Relaxed structures: CuGa3As2Se2

In CuGa3As2Se2, every Cu atom was replaced by Li or Au. Each began in the structure of CuGa3As2Se2, and the atoms and the lattice relaxed within its symmetry.

CuGa3As2Se2 (P-4m2), relaxed in rev-vdW-DF2 (Quantum ESPRESSO):
{"group": "P-4m2", "cell": {"a": 4.014, "c": 11.302}, "sites": [["As", "2g", 0, 0.5, 0.3729], ["Cu", "1a", 0, 0, 0], ["Ga", "1d", 0, 0, 0.5], ["Ga", "2f", 0.5, 0.5, 0.2471], ["Se", "2g", 0, 0.5, 0.8826]]}

CuGa3As2Se2 (P-4m2), relaxed in TM (VASP):
{"group": "P-4m2", "cell": {"a": 3.961, "c": 11.22}, "sites": [["As", "2g", 0, 0.5, 0.3733], ["Cu", "1a", 0, 0, 0], ["Ga", "1d", 0, 0, 0.5], ["Ga", "2f", 0.5, 0.5, 0.2479], ["Se", "2g", 0, 0.5, 0.881]]}

CuGa3As2Se2 (P-4m2), relaxed in r2SCAN0 (our DFT code):
{"group": "P-4m2", "cell": {"a": 3.956, "c": 11.291}, "sites": [["As", "2g", 0, 0.5, 0.3744], ["Cu", "1a", 0, 0, 0], ["Ga", "1d", 0, 0, 0.5], ["Ga", "2f", 0.5, 0.5, 0.2497], ["Se", "2g", 0, 0.5, 0.8766]]}

LiGa3As2Se2 (P-4m2), relaxed in PBEsol (our DFT code):
{"group": "P-4m2", "cell": {"a": 3.972, "c": 11.554}, "sites": [["As", "2g", 0, 0.5, 0.3772], ["Ga", "1d", 0, 0, 0.5], ["Ga", "2f", 0.5, 0.5, 0.255], ["Li", "1a", 0, 0, 0], ["Se", "2g", 0, 0.5, 0.8685]]}

LiGa3As2Se2 (P-4m2), relaxed in rev-vdW-DF2 (Quantum ESPRESSO):
{"group": "P-4m2", "cell": {"a": 4.01, "c": 11.614}, "sites": [["As", "2g", 0, 0.5, 0.3767], ["Ga", "1d", 0, 0, 0.5], ["Ga", "2f", 0.5, 0.5, 0.2539], ["Li", "1a", 0, 0, 0], ["Se", "2g", 0, 0.5, 0.8702]]}

LiGa3As2Se2 (P-4m2), relaxed in HSE06 (our DFT code):
{"group": "P-4m2", "cell": {"a": 3.986, "c": 11.649}, "sites": [["As", "2g", 0, 0.5, 0.3775], ["Ga", "1d", 0, 0, 0.5], ["Ga", "2f", 0.5, 0.5, 0.2556], ["Li", "1a", 0, 0, 0], ["Se", "2g", 0, 0.5, 0.8668]]}

AuGa3As2Se2 (P-4m2), unstable to distortion according to a learned potential, relaxed in PBEsol (our DFT code):
{"group": "P-4m2", "cell": {"a": 4.011, "c": 11.688}, "sites": [["As", "2g", 0, 0.5, 0.379], ["Au", "1a", 0, 0, 0], ["Ga", "1d", 0, 0, 0.5], ["Ga", "2f", 0.5, 0.5, 0.2594], ["Se", "2g", 0, 0.5, 0.8632]]}

AuGa3As2Se2 (P-4m2), unstable to distortion according to a learned potential, relaxed in rev-vdW-DF2 (Quantum ESPRESSO):
{"group": "P-4m2", "cell": {"a": 4.045, "c": 11.852}, "sites": [["As", "2g", 0, 0.5, 0.3794], ["Au", "1a", 0, 0, 0], ["Ga", "1d", 0, 0, 0.5], ["Ga", "2f", 0.5, 0.5, 0.2601], ["Se", "2g", 0, 0.5, 0.862]]}

AuGa3As2Se2 (P-4m2), unstable to distortion according to a learned potential, relaxed in TM (VASP):
{"group": "P-4m2", "cell": {"a": 3.99, "c": 11.769}, "sites": [["As", "2g", 0, 0.5, 0.38], ["Au", "1a", 0, 0, 0], ["Ga", "1d", 0, 0, 0.5], ["Ga", "2f", 0.5, 0.5, 0.2612], ["Se", "2g", 0, 0.5, 0.8599]]}

AuGa3As2Se2 (P-4m2), unstable to distortion according to a learned potential, relaxed in HSE06 (our DFT code):
{"group": "P-4m2", "cell": {"a": 4.012, "c": 11.838}, "sites": [["As", "2g", 0, 0.5, 0.38], ["Au", "1a", 0, 0, 0], ["Ga", "1d", 0, 0, 0.5], ["Ga", "2f", 0.5, 0.5, 0.261], ["Se", "2g", 0, 0.5, 0.8591]]}

AuGa3As2Se2 (P-4m2), unstable to distortion according to a learned potential, relaxed in r2SCAN0 (our DFT code):
{"group": "P-4m2", "cell": {"a": 3.978, "c": 11.785}, "sites": [["As", "2g", 0, 0.5, 0.3803], ["Au", "1a", 0, 0, 0], ["Ga", "1d", 0, 0, 0.5], ["Ga", "2f", 0.5, 0.5, 0.2616], ["Se", "2g", 0, 0.5, 0.858]]}
